Relaxed crystal structures

V2SiSe5 (R-3m), relaxed in r2SCAN+rVV10:
{"group": "R-3m", "cell": {"a": 3.538, "c": 45.975}, "sites": [["V", "6c", 0, 0, 0.2045], ["Si", "3a", 0, 0, 0], ["Se", "3b", 0, 0, 0.5], ["Se", "6c", 0, 0, 0.0991], ["Se", "6c", 0, 0, 0.364]]}

V2SiSe5 (P-1), relaxed in r2SCAN+rVV10:
{"group": "P-1", "cell": {"a": 9.495, "b": 10.423, "c": 7.259, "alpha": 90.3, "beta": 101.12, "gamma": 104.94}, "sites": [["V", "2i", 0.3029, 0.7036, 0.4643], ["V", "2i", 0.318, 0.7048, 0.9488], ["V", "2i", 0.0754, 0.3883, 0.632], ["V", "2i", 0.0943, 0.9195, 0.1386], ["Si", "2i", 0.2996, 0.0711, 0.7022], ["Si", "2i", 0.2893, 0.337, 0.1895], ["Se", "2i", 0.0835, 0.1565, 0.1692], ["Se", "2i", 0.1169, 0.6799, 0.1596], ["Se", "2i", 0.296, 0.4537, 0.927], ["Se", "2i", 0.3069, 0.9493, 0.9617], ["Se", "2i", 0.0899, 0.1469, 0.6496], ["Se", "2i", 0.1068, 0.6386, 0.6662], ["Se", "2i", 0.2981, 0.4542, 0.46], ["Se", "2i", 0.3032, 0.9493, 0.4422], ["Se", "2i", 0.4849, 0.2364, 0.2439], ["Se", "2i", 0.4966, 0.2622, 0.7442]]}

V2SiSe5 (C2/m), relaxed in r2SCAN+rVV10:
{"group": "C2/m", "cell": {"a": 6.144, "b": 17.663, "c": 6.779, "beta": 107.55}, "sites": [["V", "4g", 0, 0.2147, 0], ["V", "4g", 0, 0.393, 0], ["Si", "4i", 0.0604, 0, 0.1736], ["Se", "4i", 0.7253, 0, 0.2507], ["Se", "8j", 0.2611, 0.1101, 0.2528], ["Se", "8j", 0.7529, 0.1991, 0.2389]]}

V2SiSe5 (P-1), relaxed in r2SCAN+rVV10:
{"group": "P-1", "cell": {"a": 6.077, "b": 7.098, "c": 36.278, "alpha": 89.12, "beta": 87.63, "gamma": 89.7}, "sites": [["V", "2i", 0.2869, 0.121, 0.9983], ["V", "2i", 0.2872, 0.6208, 0.9988], ["V", "2i", 0.2189, 0.1127, 0.0828], ["V", "2i", 0.2173, 0.6119, 0.0825], ["V", "2i", 0.1513, 0.1072, 0.1678], ["V", "2i", 0.1406, 0.6054, 0.1688], ["V", "2i", 0.7151, 0.34, 0.1659], ["V", "2i", 0.7191, 0.8727, 0.1657], ["Si", "2i", 0.0426, 0.261, 0.3255], ["Si", "2i", 0.5427, 0.2619, 0.3257], ["Si", "2i", 0.0144, 0.7552, 0.4418], ["Si", "2i", 0.5144, 0.7552, 0.4418], ["Se", "2i", 0.5742, 0.1241, 0.045], ["Se", "2i", 0.5741, 0.6227, 0.0451], ["Se", "2i", 0.0716, 0.3694, 0.0381], ["Se", "2i", 0.0724, 0.8683, 0.0383], ["Se", "2i", 0.8643, 0.1108, 0.1205], ["Se", "2i", 0.8607, 0.61, 0.1228], ["Se", "2i", 0.3626, 0.3587, 0.1263], ["Se", "2i", 0.3638, 0.86, 0.1262], ["Se", "2i", 0.5022, 0.1045, 0.204], ["Se", "2i", 0.5128, 0.6052, 0.1992], ["Se", "2i", 0.0041, 0.3517, 0.2105], ["Se", "2i", 0.0076, 0.855, 0.2106], ["Se", "2i", 0.8, 0.0787, 0.295], ["Se", "2i", 0.3005, 0.4338, 0.2917], ["Se", "2i", 0.7848, 0.4472, 0.3559], ["Se", "2i", 0.2853, 0.0846, 0.3588], ["Se", "2i", 0.2733, 0.579, 0.4096], ["Se", "2i", 0.7712, 0.9388, 0.4101], ["Se", "2i", 0.2554, 0.931, 0.4741], ["Se", "2i", 0.7575, 0.5717, 0.4734]]}

V2SiSe5 (P1), relaxed in r2SCAN+rVV10:
{"group": "P1", "cell": {"a": 6.28, "b": 6.031, "c": 56.447, "alpha": 91.74, "beta": 88.8, "gamma": 119.21}, "sites": [["V", "1a", 0, 0, 0.999], ["V", "1a", 0.3296, 0.706, 0.998], ["V", "1a", 0.686, 0.3213, -0.0004], ["V", "1a", -0.3111, 0.3471, 0.103], ["V", "1a", 0.3422, 0.6822, 0.0517], ["V", "1a", 0.0178, 0.0725, 0.1044], ["V", "1a", 0.3451, 0.7089, 0.1055], ["V", "1a", 0.6732, 0.3979, 0.1569], ["V", "1a", 0.6568, 0.3683, 0.2103], ["V", "1a", -0.0042, 0.0969, 0.2088], ["V", "1a", 0.3262, 0.7292, 0.2097], ["V", "1a", 0.653, 0.4209, 0.3152], ["V", "1a", -0.0178, 0.0658, 0.2627], ["V", "1a", -0.0092, 0.11, 0.3155], ["V", "1a", 0.3112, 0.732, 0.314], ["V", "1a", 0.6384, 0.4318, 0.3683], ["V", "1a", 0.324, 0.7798, 0.3695], ["V", "1a", 0.0003, 0.1147, 0.4239], ["V", "1a", 0.292, 0.7969, 0.423], ["V", "1a", 0.6497, 0.455, 0.4239], ["Si", "1a", -0.1324, -0.0069, 0.529], ["Si", "1a", 0.869, 0.4939, 0.5289], ["Si", "1a", 0.4984, -0.175, 0.62], ["Si", "1a", 0.4979, 0.3245, 0.6201], ["Si", "1a", 0.1237, 0.154, 0.7113], ["Si", "1a", 1.1231, 0.6534, 0.7113], ["Si", "1a", -0.2509, 0.483, 0.8025], ["Si", "1a", 0.7486, 0.9826, 0.8025], ["Si", "1a", 0.3793, 0.3153, 0.8937], ["Si", "1a", 0.3794, 0.8154, 0.8936], ["Se", "1a", 0.6774, -0.0023, 0.9723], ["Se", "1a", -0.0009, 0.6627, 0.9723], ["Se", "1a", 0.3472, 0.3404, 0.977], ["Se", "1a", 0.3355, 0.0224, 0.0264], ["Se", "1a", 0.0033, 0.3484, 0.0268], ["Se", "1a", 0.6595, 0.6767, 0.0245], ["Se", "1a", 0.6861, 0.0258, 0.0764], ["Se", "1a", 0.0209, 0.7073, 0.0793], ["Se", "1a", 0.3578, 0.3676, 0.0786], ["Se", "1a", 0.3433, 0.0568, 0.1302], ["Se", "1a", 0.0132, 0.3899, 0.132], ["Se", "1a", 0.6868, 0.7156, 0.1287], ["Se", "1a", 0.6585, 0.0458, 0.1823], ["Se", "1a", -0.0124, 0.7209, 0.185], ["Se", "1a", 0.3384, 0.3928, 0.183], ["Se", "1a", 0.3123, 0.0692, 0.2357], ["Se", "1a", -0.0077, 0.4157, 0.237], ["Se", "1a", 0.6661, 0.743, 0.2343], ["Se", "1a", 0.6514, 0.0743, 0.2892], ["Se", "1a", -0.0146, 0.7475, 0.2899], ["Se", "1a", 0.324, 0.4094, 0.2877], ["Se", "1a", 0.3145, 0.0955, 0.3414], ["Se", "1a", -0.0166, 0.4301, 0.3435], ["Se", "1a", 0.6512, 0.771, 0.3418], ["Se", "1a", 0.6508, 0.1114, 0.3961], ["Se", "1a", -0.0223, 0.7808, 0.3946], ["Se", "1a", 0.3099, 0.4377, 0.3955], ["Se", "1a", 0.3065, 0.1292, 0.4502], ["Se", "1a", -0.0244, 0.4553, 0.4483], ["Se", "1a", 0.6365, 0.8004, 0.4465], ["Se", "1a", -0.0933, -0.2452, 0.4987], ["Se", "1a", -0.168, -0.2667, 0.5595], ["Se", "1a", 0.5615, 0.0863, 0.5218], ["Se", "1a", 0.1777, 0.4018, 0.5347], ["Se", "1a", 0.5391, 0.0872, 0.5896], ["Se", "1a", 0.457, 0.0623, 0.6505], ["Se", "1a", 0.1928, 0.4178, 0.6125], ["Se", "1a", 0.8034, 0.7317, 0.6276], ["Se", "1a", 0.1635, 0.4157, 0.6808], ["Se", "1a", 0.0834, 0.3917, 0.7417], ["Se", "1a", 0.8178, 0.7466, 0.7039], ["Se", "1a", 0.429, 0.0608, 0.7187], ["Se", "1a", 0.7899, 0.7453, 0.7721], ["Se", "1a", 0.708, 0.7204, 0.8329], ["Se", "1a", 0.4436, 1.0758, 0.7949], ["Se", "1a", 0.0542, 0.3898, 0.8101], ["Se", "1a", 0.0699, 0.4065, 0.888], ["Se", "1a", 0.3404, 1.054, 0.9239], ["Se", "1a", 0.6862, 0.723, 0.9007], ["Se", "1a", 0.4154, 0.0753, 0.863]]}

V2SiSe5 (P-1), relaxed in r2SCAN+rVV10:
{"group": "P-1", "cell": {"a": 6.164, "b": 7.114, "c": 32.77, "alpha": 83.68, "beta": 83.51, "gamma": 90.31}, "sites": [["V", "2i", 0.2855, 0.1312, 0.9984], ["V", "2i", 0.2891, 0.6297, 0.9979], ["V", "2i", 0.1855, 0.0843, 0.0908], ["V", "2i", 0.1787, 0.5839, 0.0933], ["V", "2i", 0.0676, 0.0346, 0.1881], ["V", "2i", 0.0728, 0.5346, 0.1876], ["V", "2i", 0.6439, 0.272, 0.1842], ["V", "2i", 0.6443, 0.7993, 0.1841], ["Si", "2i", 0.4395, -0.0533, 0.3582], ["Si", "2i", 0.4399, 0.4466, 0.3584], ["Si", "2i", 0.9015, -0.0859, 0.4223], ["Si", "2i", 0.9018, 0.414, 0.4224], ["Se", "2i", 0.5539, 0.0971, 0.0499], ["Se", "2i", 0.5505, 0.5984, 0.0505], ["Se", "2i", 0.0554, 0.3574, 0.0424], ["Se", "2i", 0.056, 0.8558, 0.0424], ["Se", "2i", 0.8144, 0.0617, 0.1342], ["Se", "2i", 0.8095, 0.56, 0.1365], ["Se", "2i", 0.3064, 0.3066, 0.1409], ["Se", "2i", 0.3067, 0.8112, 0.141], ["Se", "2i", 0.4122, 0.0145, 0.2251], ["Se", "2i", 0.4267, 0.5161, 0.2216], ["Se", "2i", 0.9092, 0.2598, 0.2351], ["Se", "2i", 0.9091, 0.76, 0.2351], ["Se", "2i", 0.3499, 0.2171, 0.3185], ["Se", "2i", 0.3499, 0.7158, 0.3185], ["Se", "2i", 0.8149, -0.0521, 0.3564], ["Se", "2i", 0.8153, 0.4479, 0.3565], ["Se", "2i", 0.2741, -0.0864, 0.4241], ["Se", "2i", 0.2743, 0.4134, 0.4243], ["Se", "2i", 0.7628, 0.1431, 0.4623], ["Se", "2i", 0.7628, 0.6433, 0.4623]]}

V2SiSe5 (C2/m), relaxed in r2SCAN+rVV10:
{"group": "C2/m", "cell": {"a": 128.324, "b": 3.593, "c": 6.167, "beta": 89.49}, "sites": [["V", "4i", 0.0687, 0, 0.0138], ["V", "4i", 0.0929, 0, 0.9518], ["V", "4i", 0.1165, 0, 0.9035], ["V", "4i", 0.6157, 0, 0.4743], ["V", "4i", 0.5698, 0, 0.4354], ["V", "4i", 0.5456, 0, 0.4975], ["V", "4i", 0.522, 0, 0.5451], ["V", "4i", 0.0228, 0, 0.9767], ["Si", "4i", 0.159, 0, 0.3711], ["Si", "4i", 0.1752, 0, 0.8689], ["Si", "4i", 0.7141, 0, 0.1583], ["Si", "4i", 0.7306, 0, 0.6553], ["Se", "4i", 0.0819, 0, 0.3051], ["Se", "4i", 0.5797, 0, 0.8053], ["Se", "4i", 0.1034, 0, 0.6089], ["Se", "4i", 0.6045, 0, 0.1083], ["Se", "4i", 0.1252, 0, 0.2716], ["Se", "4i", 0.6283, 0, 0.7671], ["Se", "4i", 0.5566, 0, 0.144], ["Se", "4i", 0.0587, 0, 0.6438], ["Se", "4i", 0.5351, 0, 0.8406], ["Se", "4i", 0.034, 0, 0.3406], ["Se", "4i", 0.5131, 0, 0.1781], ["Se", "4i", 0.0104, 0, 0.6828], ["Se", "4i", 0.6491, 0, 0.2598], ["Se", "4i", 0.1586, 0, 0.7455], ["Se", "4i", 0.1756, 0, 0.2423], ["Se", "4i", 0.6852, 0, 0.753], ["Se", "4i", 0.204, 0, 0.2711], ["Se", "4i", 0.714, 0, 0.7843], ["Se", "4i", 0.7307, 0, 0.2812], ["Se", "4i", 0.2407, 0, 0.7641]]}

V7Si4Se18 (C2/m), relaxed in r2SCAN+rVV10:
{"group": "C2/m", "cell": {"a": 6.371, "b": 10.988, "c": 18.25, "beta": 90.65}, "sites": [["V", "2a", 0, 0, 0], ["V", "4i", 0.0439, 0, 0.1604], ["V", "8j", 0.0259, 0.3556, 0.8413], ["Si", "8j", 0.1635, 0.1674, 0.6443], ["Se", "4i", 0.3155, 0, 0.5929], ["Se", "4i", 0.3242, 0, 0.9178], ["Se", "4i", 0.336, 0, 0.2489], ["Se", "8j", 0.154, 0.1747, 0.0821], ["Se", "8j", 0.1648, 0.1721, 0.4069], ["Se", "8j", 0.1672, 0.1666, 0.7695]]}

V2SiSe5 (P-1), relaxed in r2SCAN+rVV10:
{"group": "P-1", "cell": {"a": 9.604, "b": 9.674, "c": 18.247, "alpha": 90.02, "beta": 89.9, "gamma": 119.42}, "sites": [["V", "2i", 0.2263, 0.1492, 0.0001], ["V", "2i", 0.6542, 0.4222, 0.1561], ["V", "2i", 0.92, 0.2956, 0.1561], ["V", "2i", 0.2017, 0.1381, 0.1647], ["V", "2i", 0.5483, 0.0109, 0.1603], ["V", "2i", 0.7961, 0.8683, 0.1641], ["V", "2i", 0.0711, 0.7577, 0.1592], ["V", "2i", 0.3131, 0.5252, 0.1618], ["Si", "2i", 0.8781, 0.4922, 0.3612], ["Si", "2i", 0.4729, 0.1969, 0.3592], ["Si", "2i", 0.3113, 0.7674, 0.3563], ["Si", "2i", 0.5789, 0.5999, 0.3572], ["Se", "2i", 0.4024, 0.3742, 0.0841], ["Se", "2i", 0.1104, 0.5402, 0.0858], ["Se", "2i", 0.832, 0.6718, 0.0815], ["Se", "2i", 0.5448, 0.7958, 0.0867], ["Se", "2i", 0.2815, 0.9698, 0.0848], ["Se", "2i", 0.9741, 0.1005, 0.0767], ["Se", "2i", 0.6935, 0.2369, 0.0745], ["Se", "2i", 0.8942, 0.4996, 0.2358], ["Se", "2i", 0.459, 0.1858, 0.2345], ["Se", "2i", 0.3131, 0.7667, 0.2309], ["Se", "2i", 0.5841, 0.6114, 0.2319], ["Se", "2i", 0.1444, 0.3195, 0.2439], ["Se", "2i", 0.7567, 0.0589, 0.244], ["Se", "2i", 0.0233, 0.9182, 0.2481], ["Se", "2i", 0.3869, 0.3629, 0.4032], ["Se", "2i", 0.1162, 0.5396, 0.4098], ["Se", "2i", 0.8264, 0.6815, 0.4059], ["Se", "2i", 0.5395, 0.7939, 0.4077], ["Se", "2i", 0.2831, 0.965, 0.4111], ["Se", "2i", 0.7135, 0.2434, 0.4046]]}

V2SiSe5 (Cm), relaxed in r2SCAN+rVV10:
{"group": "Cm", "cell": {"a": 6.3, "b": 10.903, "c": 30.543, "beta": 90.09}, "sites": [["V", "2a", 0, 0, 0], ["V", "2a", 0.0242, 0, 0.9005], ["V", "2a", 0.0519, 0, 0.7198], ["V", "2a", 0.9599, 0, 0.1002], ["V", "4b", 0.0044, 0.3332, 0.4083], ["V", "4b", 0.0287, 0.3549, 0.0975], ["V", "4b", 0.4824, 0.1435, 0.719], ["V", "4b", 0.4885, 0.1504, 0.9081], ["Si", "2a", 0.0041, 0, 0.3716], ["Si", "2a", 0.0046, 0, 0.4451], ["Si", "4b", 0.1733, 0.1672, 0.2163], ["Si", "4b", 0.3385, 0.3334, 0.6004], ["Se", "2a", 0.3202, 0, 0.0517], ["Se", "2a", 0.3314, 0, 0.247], ["Se", "2a", 0.3375, 0, 0.6655], ["Se", "2a", 0.3413, 0, 0.8552], ["Se", "2a", 0.3579, 0, 0.4617], ["Se", "2a", 0.6511, 0, 0.3547], ["Se", "2a", 0.666, 0, 0.957], ["Se", "2a", 0.6671, 0, 0.1521], ["Se", "2a", 0.6791, 0, 0.5694], ["Se", "2a", 0.6888, 0, 0.764], ["Se", "4b", 0.156, 0.1663, 0.9534], ["Se", "4b", 0.165, 0.1748, 0.7639], ["Se", "4b", 0.1682, 0.1698, 0.5699], ["Se", "4b", 0.1737, 0.1674, 0.1412], ["Se", "4b", 0.1806, 0.1767, 0.355], ["Se", "4b", 0.3279, 0.3232, 0.4614], ["Se", "4b", 0.3321, 0.3293, 0.8641], ["Se", "4b", 0.3385, 0.3337, 0.6751], ["Se", "4b", 0.344, 0.3304, 0.2466], ["Se", "4b", 0.3487, 0.3276, 0.0512]]}

V2SiSe5 (P21/m), relaxed in r2SCAN+rVV10:
{"group": "P2_1/m", "cell": {"a": 6.486, "b": 3.638, "c": 15.016, "beta": 99.41}, "sites": [["V", "2e", 0.0907, 0.25, 0.0816], ["V", "2e", 0.1981, 0.25, 0.4993], ["Si", "2e", 0.6934, 0.25, 0.7386], ["Se", "2e", 0.0237, 0.25, 0.8073], ["Se", "2e", 0.4654, 0.25, 0.2012], ["Se", "2e", 0.6132, 0.25, 0.5841], ["Se", "2e", 0.7415, 0.25, 0.9984], ["Se", "2e", 0.875, 0.25, 0.3948]]}

Cr2SiSe5 (P21/m), relaxed in r2SCAN+rVV10:
{"group": "P2_1/m", "cell": {"a": 6.605, "b": 3.624, "c": 15.142, "beta": 98.48}, "sites": [["Cr", "2e", 0.1161, 0.25, 0.0925], ["Cr", "2e", 0.2278, 0.25, 0.5016], ["Si", "2e", 0.6777, 0.25, 0.7392], ["Se", "2e", 0.0036, 0.25, 0.8008], ["Se", "2e", 0.4834, 0.25, 0.2014], ["Se", "2e", 0.607, 0.25, 0.5871], ["Se", "2e", 0.7728, 0.25, 1.0021], ["Se", "2e", 0.8903, 0.25, 0.4071]]}

Cr2SiSe5 (P-1), relaxed in r2SCAN+rVV10:
{"group": "P-1", "cell": {"a": 9.73, "b": 9.725, "c": 18.136, "alpha": 90.09, "beta": 89.97, "gamma": 119.93}, "sites": [["Cr", "2i", 0.2217, 0.1433, 0.0001], ["Cr", "2i", 0.6406, 0.4271, 0.1561], ["Cr", "2i", 0.9311, 0.2883, 0.1568], ["Cr", "2i", 0.2083, 0.1407, 0.1674], ["Cr", "2i", 0.5266, 0.0147, 0.1562], ["Cr", "2i", 0.7927, 0.8635, 0.1675], ["Cr", "2i", 0.0702, 0.7318, 0.1577], ["Cr", "2i", 0.3363, 0.5543, 0.1576], ["Si", "2i", 0.8771, 0.4933, 0.3576], ["Si", "2i", 0.4728, 0.1984, 0.3602], ["Si", "2i", 0.3108, 0.7648, 0.3563], ["Si", "2i", 0.5807, 0.6018, 0.3594], ["Se", "2i", 0.3997, 0.376, 0.0824], ["Se", "2i", 0.116, 0.5323, 0.0835], ["Se", "2i", 0.8296, 0.6705, 0.0827], ["Se", "2i", 0.554, 0.8099, 0.0844], ["Se", "2i", 0.2692, 0.9634, 0.0837], ["Se", "2i", 0.9766, 0.0947, 0.0799], ["Se", "2i", 0.6962, 0.2474, 0.0812], ["Se", "2i", 0.8841, 0.4855, 0.231], ["Se", "2i", 0.4572, 0.1901, 0.2338], ["Se", "2i", 0.3125, 0.7674, 0.2304], ["Se", "2i", 0.5866, 0.6158, 0.2337], ["Se", "2i", 0.1576, 0.3308, 0.2365], ["Se", "2i", 0.7482, 0.0563, 0.236], ["Se", "2i", 0.0257, 0.9101, 0.2412], ["Se", "2i", 0.3881, 0.3634, 0.4038], ["Se", "2i", 0.1113, 0.5382, 0.4081], ["Se", "2i", 0.8286, 0.6825, 0.4047], ["Se", "2i", 0.5369, 0.7927, 0.4088], ["Se", "2i", 0.2842, 0.9638, 0.4102], ["Se", "2i", 0.7124, 0.2448, 0.4025]]}

V2SiSe5 (P21/m), relaxed in r2SCAN:
{"group": "P2_1/m", "cell": {"a": 6.585, "b": 3.655, "c": 15.153, "beta": 99.88}, "sites": [["V", "2e", 0.0892, 0.25, 0.0818], ["V", "2e", 0.1968, 0.25, 0.4981], ["Si", "2e", 0.6968, 0.25, 0.7379], ["Se", "2e", 0.0222, 0.25, 0.808], ["Se", "2e", 0.4591, 0.25, 0.203], ["Se", "2e", 0.616, 0.25, 0.5842], ["Se", "2e", 0.7455, 0.25, 0.9971], ["Se", "2e", 0.873, 0.25, 0.3967]]}
